Relaxed structures from a DFT study of CF2 adsorbed on bare Si(100), with buckled dimers (p(2×2))

They can include metastable forms and reference structures, such as a clean host or a free molecule. Learned potentials proposed many of the starting structures, and made any amorphous part.

A slab (CF2H16Si56), relaxed in r2SCAN+rVV10 with the first 32 atoms held:
75
Lattice="10.8715 0 0 0 10.8715 0 0 0 26" pbc="T T F"
H 0.814 0.797 5.007
H 6.227 0.815 5
H 1.92 1.904 5.007
H 7.338 1.927 5
H 3.515 3.532 5.007
H 8.969 3.509 5
H 4.622 4.638 5.007
H 10.08 4.62 5
H 6.25 6.233 5.007
H 0.791 6.251 5
H 7.356 7.339 5.007
H 1.903 7.362 5
H 3.533 8.945 5
H 8.951 8.968 5.007
H 4.644 10.056 5
H 10.057 10.074 5.007
Si 0 0 5.929
Si 5.436 0 5.929
Si 2.718 2.718 5.929
Si 8.154 2.718 5.929
Si 0 5.436 5.929
Si 5.436 5.436 5.929
Si 2.718 8.154 5.929
Si 8.154 8.154 5.929
Si 4.077 1.359 7.287
Si 9.513 1.359 7.287
Si 1.359 4.077 7.287
Si 6.795 4.077 7.287
Si 4.077 6.795 7.287
Si 9.513 6.795 7.287
Si 1.359 9.513 7.287
Si 6.795 9.513 7.287
Si 8.142 0.016 8.638
Si 5.477 2.679 8.637
Si 10.824 2.766 8.647
Si 2.702 5.448 8.637
Si 0.04 8.113 8.637
Si 5.403 8.187 8.649
Si 2.73 10.86 8.649
Si 8.168 5.422 8.651
Si 1.336 1.382 9.904
Si 4.088 4.058 9.893
Si 6.784 6.807 9.925
Si 9.532 9.501 9.894
Si 6.819 1.351 10.085
Si 9.494 4.096 10.118
Si 1.368 6.771 10.085
Si 4.066 9.524 10.098
Si 2.72 2.717 11.227
Si 5.449 5.395 11.223
Si 8.195 8.141 11.225
Si 0.001 10.87 11.228
Si 5.435 0.023 11.486
Si 8.146 2.709 11.522
Si 0.009 5.445 11.523
Si 2.696 8.156 11.487
Si 4.126 6.7 12.713
Si 6.891 9.466 12.714
Si 9.677 1.366 12.772
Si 4.077 1.508 12.76
Si 1.355 3.913 12.772
Si 6.625 4.069 12.762
Si 9.521 6.964 12.763
Si 1.21 9.511 12.761
Si 2.02 0.697 13.489
Si 3.426 4.64 13.528
Si 8.951 10.166 13.529
Si 7.692 5.896 13.773
Si 6.015 7.576 13.756
Si 0.452 2.268 14.23
Si 5.024 3.107 14.245
Si 10.482 8.565 14.246
C 6.84 6.747 15.32
F 6.05 5.984 16.115
F 7.605 7.538 16.114

A slab (CF2H16Si56), relaxed in r2SCAN+rVV10 with the first 32 atoms held:
75
Lattice="10.8715 0 0 0 10.8715 0 0 0 26" pbc="T T F"
H 0.814 0.797 5.007
H 6.227 0.815 5
H 1.92 1.904 5.007
H 7.338 1.927 5
H 3.515 3.532 5.007
H 8.969 3.509 5
H 4.622 4.638 5.007
H 10.08 4.62 5
H 6.25 6.233 5.007
H 0.791 6.251 5
H 7.356 7.339 5.007
H 1.903 7.362 5
H 3.533 8.945 5
H 8.951 8.968 5.007
H 4.644 10.056 5
H 10.057 10.074 5.007
Si 0 0 5.929
Si 5.436 0 5.929
Si 2.718 2.718 5.929
Si 8.154 2.718 5.929
Si 0 5.436 5.929
Si 5.436 5.436 5.929
Si 2.718 8.154 5.929
Si 8.154 8.154 5.929
Si 4.077 1.359 7.287
Si 9.513 1.359 7.287
Si 1.359 4.077 7.287
Si 6.795 4.077 7.287
Si 4.077 6.795 7.287
Si 9.513 6.795 7.287
Si 1.359 9.513 7.287
Si 6.795 9.513 7.287
Si 8.144 0.01 8.643
Si 5.485 2.673 8.639
Si 10.83 2.762 8.643
Si 2.708 5.448 8.644
Si 8.162 5.426 8.647
Si 0.046 8.111 8.641
Si 5.39 8.197 8.646
Si 2.727 10.856 8.645
Si 1.333 1.368 9.902
Si 4.091 4.046 9.896
Si 6.763 6.809 9.912
Si 9.53 9.487 9.901
Si 6.82 1.342 10.096
Si 9.499 4.104 10.095
Si 1.383 6.782 10.097
Si 4.058 9.533 10.104
Si 2.707 2.708 11.213
Si 5.439 5.403 11.234
Si 8.148 8.151 11.227
Si 10.864 10.864 11.233
Si 5.426 0.018 11.501
Si 8.162 2.726 11.497
Si 0.005 5.451 11.502
Si 2.713 8.155 11.522
Si 1.392 3.939 12.705
Si 4.264 6.794 12.731
Si 6.798 9.389 12.739
Si 9.677 1.387 12.759
Si 4.086 1.536 12.762
Si 6.651 4.06 12.764
Si 9.519 6.956 12.762
Si 1.209 9.525 12.773
Si 2.028 0.723 13.48
Si 7.463 6.124 13.467
Si 8.85 10.21 13.489
Si 3.357 4.733 13.748
Si 0.471 2.308 14.187
Si 5.908 7.712 14.167
Si 10.403 8.632 14.209
Si 5.058 3.122 14.284
C 2.926 5.776 15.207
F 1.808 6.43 15.362
F 3.747 6.105 16.159

A slab (CF2H16Si56), relaxed in r2SCAN+rVV10 with the first 32 atoms held:
75
Lattice="10.8715 0 0 0 10.8715 0 0 0 26" pbc="T T F"
H 0.814 0.797 5.007
H 6.227 0.815 5
H 1.92 1.904 5.007
H 7.338 1.927 5
H 3.515 3.532 5.007
H 8.969 3.509 5
H 4.622 4.638 5.007
H 10.08 4.62 5
H 6.25 6.233 5.007
H 0.791 6.251 5
H 7.356 7.339 5.007
H 1.903 7.362 5
H 3.533 8.945 5
H 8.951 8.968 5.007
H 4.644 10.056 5
H 10.057 10.074 5.007
Si 0 0 5.929
Si 5.436 0 5.929
Si 2.718 2.718 5.929
Si 8.154 2.718 5.929
Si 0 5.436 5.929
Si 5.436 5.436 5.929
Si 2.718 8.154 5.929
Si 8.154 8.154 5.929
Si 4.077 1.359 7.287
Si 9.513 1.359 7.287
Si 1.359 4.077 7.287
Si 6.795 4.077 7.287
Si 4.077 6.795 7.287
Si 9.513 6.795 7.287
Si 1.359 9.513 7.287
Si 6.795 9.513 7.287
Si 8.137 0.014 8.639
Si 10.837 2.756 8.644
Si 2.718 5.43 8.647
Si 0.042 8.121 8.624
Si 5.389 8.204 8.639
Si 2.734 10.86 8.637
Si 5.466 2.684 8.666
Si 8.158 5.426 8.653
Si 1.321 1.339 9.903
Si 6.739 6.802 9.908
Si 9.499 9.465 9.886
Si 4.046 4.017 9.969
Si 1.405 6.805 10.046
Si 6.836 1.356 10.103
Si 9.515 4.104 10.091
Si 4.077 9.559 10.092
Si 8.13 8.136 11.229
Si 0 10.808 11.197
Si 2.65 2.619 11.31
Si 5.422 5.403 11.263
Si 0.009 5.511 11.433
Si 5.463 0.021 11.511
Si 8.198 2.726 11.515
Si 2.752 8.155 11.47
Si 1.536 4.187 12.644
Si 9.659 1.271 12.725
Si 1.23 9.479 12.701
Si 4.145 1.527 12.816
Si 6.705 4.091 12.776
Si 4.328 6.939 12.794
Si 9.534 6.957 12.751
Si 6.801 9.374 12.761
Si 3.645 4.873 13.4
Si 8.87 10.092 13.437
Si 2.146 0.587 13.491
Si 7.487 6.162 13.482
Si 10.475 8.58 14.212
Si 5.057 3.211 14.254
C 0.74 3.596 14.329
Si 5.952 7.77 14.276
Si 0.394 1.7 14.399
F 10.433 4.305 14.532
F 1.574 3.973 15.376
